Relaxed structures from a DFT study of W on Cu's site at the 1/2⟨110⟩ 60° dislocation in Cu (Fm-3m)

They can include metastable forms and reference structures, such as a clean host or a free molecule. Learned potentials proposed many of the starting structures, and made any amorphous part.

The defect in the dipole's cell (Cu629W), relaxed in PBEsol with the first 423 atoms held:
630
Lattice="38.3183 0 -0.6299 1.134 24.7042 0.6525 0 0 7.559" pbc="T T T"
Cu 37.302 9.267 -0.253
Cu 34.447 11.239 -0.177
Cu 31.819 0.883 -0.057
Cu 25.798 4.902 -0.086
Cu 21.376 4.965 -0.121
Cu 16.905 5.121 -0.135
Cu 22.924 6.986 -0.073
Cu 27.272 6.958 -0.053
Cu 31.613 7.018 -0.056
Cu 18.603 7.118 -0.092
Cu 35.933 7.139 -0.117
Cu 33.022 9.123 -0.106
Cu 30.176 11.139 -0.064
Cu 36.321 1.027 0.007
Cu 33.232 2.956 -0.027
Cu 37.722 3.107 0.033
Cu 30.205 4.933 -0.049
Cu 34.618 5.036 -0.019
Cu 24.434 9.028 -0.037
Cu 28.729 9.04 -0.048
Cu 20.152 9.137 -0.045
Cu 1.882 7.311 0.271
Cu 34.638 21.572 0.59
Cu 36.044 23.65 0.636
Cu 2.519 1.179 0.718
Cu 0.779 5.183 0.729
Cu 37.773 19.651 0.664
Cu 39.147 21.733 0.676
Cu 3.948 3.23 0.837
Cu 36.519 17.538 0.844
Cu 7.054 1.239 0.867
Cu 38.01 13.446 0.908
Cu 11.574 1.232 0.953
Cu 8.514 3.272 1.002
Cu 5.376 5.264 1.049
Cu 36.582 11.314 0.997
Cu 35.155 15.408 1.004
Cu 13.071 3.241 1.051
Cu 19.151 5.034 1.129
Cu 14.624 5.216 1.125
Cu 9.965 5.306 1.124
Cu 38.073 7.225 1.056
Cu 35.164 9.186 1.094
Cu 33.741 13.292 1.095
Cu 34.068 0.947 1.237
Cu 31.001 2.902 1.207
Cu 23.59 4.921 1.154
Cu 28.002 4.907 1.194
Cu 32.408 4.977 1.225
Cu 20.756 7.04 1.176
Cu 25.098 6.959 1.198
Cu 29.444 6.98 1.209
Cu 33.777 7.071 1.185
Cu 16.478 7.215 1.163
Cu 8.213 7.37 1.197
Cu 12.332 7.409 1.169
Cu 26.582 9.021 1.222
Cu 22.288 9.067 1.22
Cu 30.876 9.075 1.191
Cu 18.027 9.23 1.212
Cu 13.807 9.441 1.219
Cu 9.595 9.493 1.25
Cu 32.311 11.181 1.15
Cu 35.471 3.026 1.258
Cu 36.843 5.107 1.274
Cu 5.38 9.435 1.33
Cu 6.79 11.538 1.327
Cu 15.279 11.455 1.26
Cu 11.032 11.574 1.276
Cu 8.23 13.638 1.325
Cu 12.496 13.624 1.302
Cu 9.696 15.72 1.333
Cu 13.987 15.659 1.337
Cu 6.839 17.767 1.347
Cu 3.883 19.775 1.335
Cu 2.234 23.81 1.326
Cu 4.005 7.338 1.35
Cu 2.533 11.462 1.442
Cu 3.964 13.57 1.393
Cu 1.111 15.571 1.445
Cu 5.401 15.675 1.358
Cu 2.503 17.683 1.365
Cu 11.186 17.778 1.36
Cu 8.288 19.837 1.367
Cu 12.703 19.811 1.406
Cu 5.296 21.849 1.355
Cu 9.753 21.882 1.421
Cu 6.732 23.905 1.412
Cu 1.119 9.351 1.524
Cu 14.21 21.822 1.469
Cu 11.227 23.913 1.505
Cu 0.26 1.11 1.93
Cu 35.528 19.575 1.856
Cu 36.899 21.653 1.904
Cu 33.785 23.576 1.852
Cu 38.3 23.733 1.927
Cu 1.669 3.186 1.986
Cu 38.663 17.619 2.031
Cu 4.785 1.219 2.052
Cu 9.318 1.248 2.18
Cu 13.827 1.177 2.232
Cu 6.231 3.251 2.2
Cu 3.078 5.236 2.17
Cu 38.716 11.397 2.162
Cu 37.29 15.494 2.156
Cu 34.39 17.446 2.242
Cu 15.343 3.156 2.32
Cu 10.794 3.279 2.294
Cu 37.302 9.267 2.267
Cu 34.447 11.239 2.343
Cu 35.876 13.363 2.262
Cu 25.798 4.902 2.434
Cu 21.376 4.965 2.399
Cu 16.905 5.121 2.384
Cu 7.662 5.286 2.365
Cu 12.299 5.29 2.387
Cu 22.924 6.986 2.447
Cu 18.603 7.118 2.427
Cu 35.933 7.139 2.403
Cu 14.389 7.326 2.424
Cu 10.282 7.41 2.438
Cu 33.022 9.123 2.414
Cu 31.819 0.883 2.463
Cu 36.321 1.027 2.526
Cu 33.232 2.956 2.492
Cu 30.205 4.933 2.47
Cu 34.618 5.036 2.501
Cu 27.272 6.958 2.466
Cu 31.613 7.018 2.463
Cu 6.117 7.343 2.503
Cu 24.434 9.028 2.483
Cu 28.729 9.04 2.472
Cu 20.152 9.137 2.475
Cu 15.915 9.339 2.473
Cu 7.49 9.461 2.54
Cu 11.7 9.499 2.49
Cu 30.176 11.139 2.456
Cu 17.398 11.351 2.517
Cu 13.156 11.537 2.525
Cu 37.722 3.107 2.552
Cu 4.665 11.505 2.634
Cu 8.911 11.566 2.556
Cu 6.098 13.609 2.611
Cu 10.362 13.648 2.569
Cu 14.627 13.561 2.56
Cu 7.548 15.706 2.6
Cu 11.843 15.705 2.593
Cu 4.669 17.732 2.61
Cu 13.359 17.744 2.632
Cu 9.011 17.784 2.611
Cu 1.675 19.72 2.579
Cu 6.086 19.815 2.609
Cu 10.493 19.836 2.647
Cu 3.066 21.799 2.589
Cu 7.524 21.876 2.647
Cu 4.482 23.87 2.623
Cu 3.256 9.406 2.669
Cu 1.828 13.517 2.715
Cu 3.254 15.63 2.651
Cu 11.98 21.866 2.709
Cu 8.982 23.918 2.724
Cu 1.882 7.311 2.79
Cu 13.468 23.881 2.791
Cu 34.638 21.572 3.11
Cu 2.519 1.179 3.238
Cu 0.779 5.183 3.249
Cu 37.773 19.651 3.183
Cu 39.147 21.733 3.195
Cu 36.044 23.65 3.156
Cu 7.054 1.239 3.387
Cu 3.948 3.23 3.357
Cu 38.01 13.446 3.427
Cu 36.519 17.538 3.364
Cu 11.574 1.232 3.472
Cu 8.514 3.272 3.521
Cu 36.582 11.314 3.517
Cu 35.155 15.408 3.524
Cu 13.071 3.241 3.571
Cu 19.151 5.034 3.649
Cu 14.624 5.216 3.644
Cu 5.376 5.264 3.569
Cu 9.965 5.306 3.644
Cu 38.073 7.225 3.576
Cu 35.164 9.186 3.614
Cu 33.741 13.292 3.615
Cu 31.001 2.902 3.727
Cu 23.59 4.921 3.674
Cu 28.002 4.907 3.713
Cu 32.408 4.977 3.744
Cu 20.756 7.04 3.696
Cu 25.098 6.959 3.718
Cu 29.444 6.98 3.729
Cu 33.777 7.071 3.705
Cu 16.478 7.215 3.683
Cu 8.213 7.37 3.717
Cu 12.332 7.409 3.689
Cu 26.582 9.021 3.741
Cu 22.288 9.067 3.739
Cu 30.876 9.075 3.711
Cu 18.027 9.23 3.732
Cu 13.807 9.441 3.739
Cu 32.311 11.181 3.669
Cu 34.068 0.947 3.757
Cu 35.471 3.026 3.777
Cu 36.843 5.107 3.793
Cu 5.38 9.435 3.849
Cu 9.595 9.493 3.769
Cu 6.79 11.538 3.847
Cu 15.279 11.455 3.779
Cu 11.032 11.574 3.796
Cu 8.23 13.638 3.844
Cu 12.496 13.624 3.822
Cu 2.234 23.81 3.846
Cu 4.005 7.338 3.87
Cu 3.964 13.57 3.913
Cu 5.401 15.675 3.878
Cu 9.696 15.72 3.853
Cu 13.987 15.659 3.857
Cu 2.503 17.683 3.885
Cu 6.839 17.767 3.866
Cu 11.186 17.778 3.88
Cu 3.883 19.775 3.854
Cu 8.288 19.837 3.887
Cu 12.703 19.811 3.925
Cu 5.296 21.849 3.875
Cu 9.753 21.882 3.941
Cu 6.732 23.905 3.932
Cu 1.119 9.351 4.043
Cu 2.533 11.462 3.961
Cu 1.111 15.571 3.965
Cu 14.21 21.822 3.989
Cu 11.227 23.913 4.024
Cu 0.26 1.11 4.449
Cu 35.528 19.575 4.376
Cu 36.899 21.653 4.424
Cu 33.785 23.576 4.372
Cu 38.3 23.733 4.447
Cu 1.669 3.186 4.505
Cu 38.663 17.619 4.55
Cu 4.785 1.219 4.571
Cu 9.318 1.248 4.7
Cu 6.231 3.251 4.719
Cu 3.078 5.236 4.69
Cu 38.716 11.397 4.681
Cu 37.29 15.494 4.676
Cu 13.827 1.177 4.751
Cu 15.343 3.156 4.84
Cu 10.794 3.279 4.814
Cu 37.302 9.267 4.786
Cu 35.876 13.363 4.781
Cu 34.39 17.446 4.762
Cu 21.376 4.965 4.919
Cu 16.905 5.121 4.904
Cu 7.662 5.286 4.885
Cu 12.299 5.29 4.907
Cu 18.603 7.118 4.947
Cu 35.933 7.139 4.922
Cu 14.389 7.326 4.943
Cu 33.022 9.123 4.934
Cu 34.447 11.239 4.862
Cu 31.819 0.883 4.982
Cu 36.321 1.027 5.046
Cu 33.232 2.956 5.012
Cu 25.798 4.902 4.953
Cu 30.205 4.933 4.99
Cu 34.618 5.036 5.02
Cu 22.924 6.986 4.966
Cu 27.272 6.958 4.986
Cu 31.613 7.018 4.983
Cu 6.117 7.343 5.022
Cu 10.282 7.41 4.958
Cu 24.434 9.028 5.003
Cu 28.729 9.04 4.992
Cu 20.152 9.137 4.994
Cu 15.915 9.339 4.992
Cu 11.7 9.499 5.01
Cu 30.176 11.139 4.975
Cu 17.398 11.351 5.037
Cu 13.156 11.537 5.045
Cu 37.722 3.107 5.072
Cu 7.49 9.461 5.06
Cu 8.911 11.566 5.076
Cu 6.098 13.609 5.131
Cu 10.362 13.648 5.089
Cu 14.627 13.561 5.08
Cu 7.548 15.706 5.12
Cu 11.843 15.705 5.113
Cu 4.669 17.732 5.129
Cu 9.011 17.784 5.13
Cu 1.675 19.72 5.099
Cu 6.086 19.815 5.129
Cu 3.066 21.799 5.109
Cu 4.482 23.87 5.142
Cu 3.256 9.406 5.188
Cu 4.665 11.505 5.153
Cu 1.828 13.517 5.234
Cu 3.254 15.63 5.17
Cu 13.359 17.744 5.151
Cu 10.493 19.836 5.167
Cu 7.524 21.876 5.167
Cu 11.98 21.866 5.229
Cu 8.982 23.918 5.244
Cu 1.882 7.311 5.31
Cu 13.468 23.881 5.311
Cu 34.638 21.571 5.63
Cu 37.773 19.651 5.703
Cu 39.147 21.733 5.715
Cu 36.044 23.65 5.675
Cu 2.519 1.179 5.758
Cu 0.779 5.183 5.768
Cu 7.054 1.239 5.907
Cu 3.948 3.23 5.877
Cu 38.01 13.446 5.947
Cu 36.519 17.538 5.883
Cu 11.574 1.232 5.992
Cu 8.514 3.272 6.041
Cu 36.582 11.314 6.036
Cu 35.155 15.408 6.043
Cu 13.071 3.241 6.09
Cu 5.376 5.264 6.088
Cu 38.073 7.225 6.096
Cu 35.164 9.186 6.133
Cu 33.741 13.292 6.134
Cu 31.001 2.902 6.247
Cu 23.59 4.921 6.194
Cu 28.002 4.907 6.233
Cu 19.151 5.034 6.168
Cu 14.624 5.216 6.164
Cu 9.965 5.306 6.164
Cu 20.756 7.04 6.215
Cu 25.098 6.959 6.237
Cu 29.444 6.98 6.249
Cu 33.777 7.071 6.224
Cu 16.478 7.215 6.202
Cu 8.213 7.37 6.236
Cu 12.332 7.409 6.209
Cu 30.876 9.075 6.231
Cu 32.311 11.181 6.189
Cu 34.068 0.947 6.277
Cu 35.471 3.026 6.297
Cu 32.408 4.977 6.264
Cu 36.843 5.107 6.313
Cu 26.582 9.021 6.261
Cu 22.288 9.067 6.259
Cu 18.027 9.23 6.251
Cu 13.807 9.441 6.258
Cu 9.595 9.493 6.289
Cu 15.279 11.455 6.299
Cu 11.032 11.574 6.316
Cu 12.496 13.624 6.342
Cu 4.005 7.338 6.389
Cu 5.38 9.435 6.369
Cu 6.79 11.538 6.367
Cu 3.964 13.57 6.433
Cu 8.23 13.638 6.364
Cu 5.401 15.675 6.397
Cu 9.696 15.72 6.373
Cu 13.987 15.659 6.377
Cu 2.503 17.683 6.404
Cu 6.839 17.767 6.386
Cu 11.186 17.778 6.4
Cu 3.883 19.775 6.374
Cu 8.288 19.837 6.406
Cu 12.703 19.811 6.445
Cu 5.296 21.849 6.395
Cu 2.234 23.81 6.365
Cu 2.533 11.462 6.481
Cu 1.111 15.571 6.484
Cu 14.21 21.822 6.509
Cu 9.753 21.882 6.461
Cu 6.732 23.905 6.452
Cu 11.227 23.913 6.544
Cu 1.119 9.351 6.563
Cu 35.528 19.575 6.895
Cu 36.899 21.653 6.944
Cu 33.785 23.576 6.892
Cu 0.26 1.11 6.969
Cu 1.669 3.186 7.025
Cu 38.3 23.733 6.966
Cu 4.785 1.219 7.091
Cu 38.663 17.619 7.07
Cu 9.318 1.248 7.22
Cu 6.231 3.251 7.239
Cu 3.078 5.236 7.209
Cu 38.716 11.397 7.201
Cu 37.29 15.494 7.196
Cu 13.827 1.177 7.271
Cu 10.794 3.279 7.334
Cu 35.876 13.363 7.301
Cu 34.39 17.446 7.281
Cu 15.343 3.156 7.359
Cu 7.662 5.286 7.405
Cu 12.299 5.29 7.426
Cu 6.117 7.343 7.542
Cu 14.389 7.326 7.463
Cu 10.282 7.41 7.478
Cu 15.915 9.339 7.512
Cu 11.7 9.499 7.53
Cu 7.49 9.461 7.58
Cu 17.398 11.351 7.556
Cu 13.156 11.537 7.565
Cu 8.911 11.566 7.595
Cu 10.362 13.648 7.61
Cu 14.627 13.561 7.599
Cu 7.548 15.706 7.64
Cu 11.843 15.705 7.633
Cu 4.669 17.732 7.649
Cu 1.675 19.72 7.619
Cu 6.086 19.815 7.648
Cu 3.066 21.799 7.628
Cu 3.256 9.406 7.708
Cu 4.665 11.505 7.673
Cu 6.098 13.609 7.651
Cu 3.254 15.63 7.69
Cu 13.359 17.744 7.671
Cu 9.011 17.784 7.651
Cu 10.493 19.836 7.686
Cu 7.524 21.876 7.688
Cu 11.98 21.866 7.75
Cu 4.482 23.87 7.662
Cu 1.828 13.517 7.754
Cu 8.982 23.918 7.763
Cu 13.468 23.881 7.83
Cu 18.335 0.998 -0.264
Cu 27.329 0.834 -0.154
Cu 22.832 0.857 -0.228
Cu 19.851 2.971 -0.184
Cu 24.317 2.87 -0.145
Cu 28.776 2.874 -0.082
Cu 31.609 13.243 -0.091
Cu 25.914 11.086 -0.016
Cu 21.643 11.159 -0.005
Cu 23.115 13.174 0.029
Cu 27.363 13.177 -0.004
Cu 28.778 15.289 0.007
Cu 30.158 17.398 0.033
Cu 24.574 15.202 0.063
Cu 25.969 17.345 0.113
Cu 21.903 17.414 0.129
W 24.006 19.407 0.166
Cu 28.664 19.461 0.202
Cu 25.534 21.487 0.272
Cu 22.471 23.56 0.328
Cu 33.241 19.515 0.438
Cu 30.085 21.497 0.383
Cu 27.001 23.51 0.391
Cu 31.523 23.53 0.527
Cu 20.587 0.911 1.011
Cu 16.081 1.091 0.985
Cu 25.075 0.824 1.062
Cu 22.087 2.909 1.092
Cu 26.544 2.857 1.144
Cu 17.602 3.06 1.066
Cu 29.571 0.844 1.158
Cu 28.045 11.107 1.227
Cu 29.482 13.21 1.22
Cu 30.893 15.31 1.211
Cu 32.268 17.402 1.166
Cu 23.778 11.099 1.254
Cu 19.517 11.247 1.256
Cu 25.244 13.147 1.277
Cu 20.988 13.26 1.295
Cu 16.753 13.471 1.301
Cu 22.458 15.259 1.335
Cu 26.676 15.251 1.3
Cu 18.246 15.489 1.344
Cu 28.055 17.378 1.347
Cu 23.939 17.233 1.416
Cu 19.799 17.505 1.389
Cu 15.525 17.683 1.383
Cu 26.367 19.445 1.44
Cu 21.661 19.519 1.44
Cu 17.141 19.687 1.428
Cu 30.941 19.482 1.535
Cu 23.228 21.501 1.515
Cu 18.693 21.664 1.489
Cu 15.711 23.817 1.549
Cu 27.808 21.482 1.572
Cu 24.73 23.51 1.613
Cu 20.215 23.637 1.571
Cu 29.255 23.511 1.711
Cu 32.364 21.518 1.752
Cu 22.831 0.851 2.29
Cu 18.336 0.997 2.255
Cu 19.848 2.978 2.333
Cu 27.316 0.821 2.366
Cu 24.317 2.868 2.373
Cu 28.771 2.867 2.438
Cu 31.609 13.243 2.429
Cu 33.019 15.343 2.382
Cu 25.915 11.082 2.502
Cu 21.643 11.158 2.515
Cu 23.114 13.175 2.55
Cu 27.363 13.178 2.516
Cu 28.779 15.288 2.525
Cu 18.872 13.368 2.558
Cu 24.579 15.187 2.594
Cu 20.356 15.382 2.601
Cu 16.123 15.583 2.602
Cu 25.987 17.333 2.638
Cu 30.154 17.4 2.553
Cu 17.675 17.602 2.65
Cu 21.877 17.392 2.651
Cu 23.997 19.417 2.705
Cu 28.658 19.462 2.723
Cu 19.378 19.602 2.694
Cu 14.914 19.76 2.679
Cu 16.446 21.752 2.741
Cu 25.504 21.45 2.792
Cu 20.945 21.575 2.758
Cu 17.959 23.73 2.82
Cu 30.081 21.496 2.903
Cu 26.979 23.486 2.911
Cu 22.467 23.558 2.852
Cu 33.245 19.515 2.957
Cu 31.522 23.53 3.046
Cu 20.579 0.926 3.527
Cu 16.081 1.092 3.505
Cu 25.072 0.821 3.581
Cu 22.088 2.906 3.611
Cu 17.603 3.06 3.586
Cu 29.568 0.841 3.678
Cu 26.544 2.857 3.664
Cu 28.046 11.105 3.746
Cu 29.482 13.211 3.739
Cu 30.891 15.311 3.73
Cu 32.268 17.403 3.684
Cu 23.778 11.1 3.772
Cu 19.517 11.247 3.775
Cu 25.248 13.133 3.799
Cu 20.99 13.263 3.815
Cu 16.752 13.47 3.82
Cu 26.679 15.253 3.821
Cu 22.463 15.272 3.854
Cu 18.245 15.488 3.864
Cu 23.933 17.284 3.902
Cu 28.057 17.382 3.871
Cu 19.797 17.508 3.911
Cu 15.525 17.683 3.902
Cu 21.655 19.509 3.948
Cu 17.132 19.687 3.948
Cu 26.354 19.435 3.957
Cu 23.217 21.483 4.026
Cu 18.688 21.665 4.01
Cu 30.947 19.482 4.053
Cu 27.79 21.469 4.092
Cu 24.721 23.495 4.132
Cu 20.211 23.64 4.091
Cu 15.709 23.817 4.068
Cu 29.249 23.504 4.229
Cu 32.364 21.518 4.272
Cu 22.831 0.852 4.81
Cu 18.335 0.997 4.776
Cu 27.316 0.821 4.885
Cu 24.317 2.869 4.893
Cu 19.849 2.975 4.857
Cu 31.609 13.243 4.948
Cu 33.019 15.344 4.901
Cu 28.772 2.868 4.956
Cu 25.915 11.081 5.027
Cu 21.643 11.159 5.035
Cu 27.364 13.178 5.033
Cu 28.781 15.288 5.047
Cu 23.114 13.177 5.068
Cu 18.873 13.368 5.078
Cu 24.579 15.198 5.093
Cu 20.357 15.383 5.121
Cu 16.123 15.583 5.122
Cu 25.987 17.332 5.15
Cu 30.157 17.4 5.072
Cu 21.877 17.393 5.168
Cu 17.676 17.602 5.168
Cu 23.994 19.411 5.186
Cu 28.661 19.459 5.237
Cu 19.379 19.602 5.209
Cu 14.915 19.76 5.201
Cu 25.497 21.445 5.309
Cu 20.944 21.578 5.272
Cu 16.445 21.752 5.263
Cu 17.959 23.73 5.34
Cu 30.081 21.494 5.42
Cu 26.977 23.486 5.429
Cu 22.462 23.571 5.356
Cu 33.241 19.515 5.477
Cu 31.523 23.529 5.566
Cu 20.586 0.913 6.049
Cu 16.082 1.091 6.024
Cu 25.073 0.825 6.1
Cu 22.087 2.908 6.13
Cu 17.602 3.061 6.106
Cu 29.571 0.843 6.197
Cu 26.543 2.857 6.183
Cu 32.268 17.402 6.205
Cu 23.778 11.099 6.291
Cu 28.045 11.108 6.265
Cu 19.517 11.247 6.295
Cu 25.244 13.149 6.316
Cu 29.482 13.211 6.26
Cu 20.988 13.261 6.335
Cu 16.753 13.471 6.339
Cu 26.677 15.249 6.341
Cu 30.893 15.31 6.25
Cu 22.458 15.26 6.372
Cu 18.246 15.488 6.383
Cu 23.938 17.244 6.392
Cu 28.057 17.378 6.393
Cu 19.798 17.505 6.435
Cu 15.525 17.683 6.42
Cu 26.374 19.443 6.473
Cu 21.662 19.524 6.458
Cu 17.142 19.687 6.469
Cu 23.219 21.52 6.53
Cu 18.693 21.664 6.531
Cu 30.942 19.482 6.573
Cu 27.809 21.48 6.609
Cu 20.214 23.637 6.612
Cu 15.711 23.817 6.588
Cu 24.727 23.512 6.651
Cu 29.256 23.508 6.748
Cu 32.363 21.517 6.791
Cu 33.02 15.344 7.421
Cu 18.87 13.367 7.598
Cu 20.358 15.386 7.641
Cu 16.123 15.583 7.641
Cu 17.673 17.601 7.688
Cu 19.387 19.601 7.731
Cu 14.917 19.76 7.719
Cu 20.95 21.576 7.796
Cu 16.443 21.753 7.781
Cu 17.96 23.73 7.86
